Relaxed structures: Fm-3m NbN(100) on I-42m Cu2CdSnTe4(001)

4 cells of NbN(100) on 1 of Cu2CdSnTe4(001), with [01-1] along [100]; the film is strained by −0.2% and −0.2% in the plane and +0.4% along its normal. The learned potential PET-MAD placed the film on the substrate, for up to three pairs of terminations. DFT then relaxed up to 6 Å on each side of the interface, with the rest of the substrate held and the rest of the film rigid, and the same atoms of each slab alone.

The interface (4 Cd, 8 Cu, 24 N, 24 Nb, 4 Sn and 16 Te atoms), relaxed in r2SCAN+rVV10:
80
Lattice="6.2137 0 0 0 6.2137 0 0 0 50.4" pbc="T T F"
Cu 3.115 0.028 7.163
Te 4.884 1.679 7.156
Te 1.371 4.562 7.157
Cd 3.104 3.095 8.865
Sn 6.209 6.207 8.936
Te 1.55 1.54 10.673
Te 4.655 4.668 10.672
Cu 3.107 0 12
Cu 0 3.107 12
Te 4.648 1.566 13.334
Te 1.566 4.648 13.334
Cd 0 0 15.087
Sn 3.107 3.107 15.087
Te 1.566 1.566 16.841
Te 4.648 4.648 16.841
Cu 3.107 0 18.175
Cu 0 3.107 18.175
Te 4.673 1.541 19.509
Te 1.541 4.673 19.509
Sn 0 0 21.263
Cd 3.107 3.107 21.263
Te 1.541 1.541 23.016
Te 4.673 4.673 23.016
Cu 3.107 0 24.35
Cu 0 3.107 24.35
Te 4.621 1.597 25.689
Te 1.565 4.643 25.666
Cd 0.011 0.051 27.339
Sn 3.112 3.14 27.531
Te 1.785 1.229 29.197
Te 4.887 4.623 29.236
Cu 0.209 2.897 30.214
N 3.239 2.973 32.005
N 3.138 6.076 32.002
Nb 1.737 1.441 32.221
N 0.067 2.956 32.177
Nb 4.634 4.584 32.227
N 0.086 6.071 32.185
Nb 4.687 1.324 32.304
Nb 1.68 4.521 32.304
Nb 3.068 2.957 34.253
Nb 3.304 6.056 34.273
N 1.639 1.268 34.364
N 4.745 1.535 34.372
Nb 0.233 2.952 34.368
N 4.753 4.379 34.363
N 1.636 4.638 34.382
Nb 6.168 6.062 34.38
N 3.328 2.954 36.495
N 6.148 2.968 36.548
N 3.058 6.066 36.501
Nb 4.738 1.254 36.58
Nb 1.631 1.569 36.552
Nb 1.651 4.353 36.588
Nb 4.753 4.67 36.553
N 0.239 6.07 36.565
N 1.639 1.409 38.721
N 4.746 1.409 38.721
Nb 0.086 2.962 38.721
Nb 3.192 2.962 38.721
N 1.639 4.516 38.721
N 4.746 4.516 38.721
Nb 0.086 6.069 38.721
Nb 3.192 6.069 38.721
N 0.086 2.963 40.886
N 3.193 2.963 40.886
N 0.086 6.07 40.886
N 3.193 6.07 40.886
Nb 1.639 1.41 41.078
Nb 4.746 1.41 41.078
Nb 1.639 4.516 41.078
Nb 4.746 4.516 41.078
Nb 0.092 2.962 43.001
Nb 3.198 2.962 43.001
Nb 0.092 6.069 43.001
Nb 3.198 6.069 43.001
N 1.647 1.41 43.278
N 4.754 1.41 43.278
N 1.647 4.516 43.278
N 4.754 4.516 43.278

The strained slab of Fm-3m NbN(100) alone (24 N and 24 Nb atoms), relaxed in r2SCAN+rVV10:
48
Lattice="6.2137 0 0 0 6.2137 0 0 0 25.6" pbc="T T F"
N 0.12 2.885 7.16
N 3.251 2.854 7.159
N 0.144 5.96 7.159
N 3.227 5.991 7.16
Nb 1.66 1.329 7.475
Nb 4.814 1.303 7.475
Nb 1.707 4.41 7.475
Nb 4.767 4.436 7.475
N 1.826 1.298 9.54
N 4.652 1.338 9.54
Nb 0.143 2.739 9.474
Nb 3.229 3.004 9.47
N 1.545 4.444 9.54
N 4.933 4.405 9.54
Nb 3.25 5.846 9.474
Nb 0.122 6.111 9.47
N 3.379 2.878 11.675
N 6.197 2.861 11.676
N 0.272 5.985 11.675
N 3.09 5.968 11.676
Nb 4.779 1.16 11.753
Nb 1.69 1.474 11.755
Nb 1.672 4.266 11.753
Nb 4.797 4.581 11.755
N 1.688 1.317 13.893
N 4.795 1.317 13.893
Nb 0.135 2.871 13.893
Nb 3.242 2.871 13.893
N 1.688 4.424 13.893
N 4.795 4.424 13.893
Nb 0.135 5.978 13.893
Nb 3.242 5.978 13.893
N 0.136 2.872 16.058
N 3.243 2.872 16.058
N 0.136 5.979 16.058
N 3.243 5.979 16.058
Nb 1.689 1.318 16.25
Nb 4.796 1.318 16.25
Nb 1.689 4.425 16.25
Nb 4.796 4.425 16.25
Nb 0.141 2.87 18.173
Nb 3.248 2.87 18.173
Nb 0.141 5.977 18.173
Nb 3.248 5.977 18.173
N 1.697 1.318 18.45
N 4.803 1.318 18.45
N 1.697 4.425 18.45
N 4.803 4.425 18.45
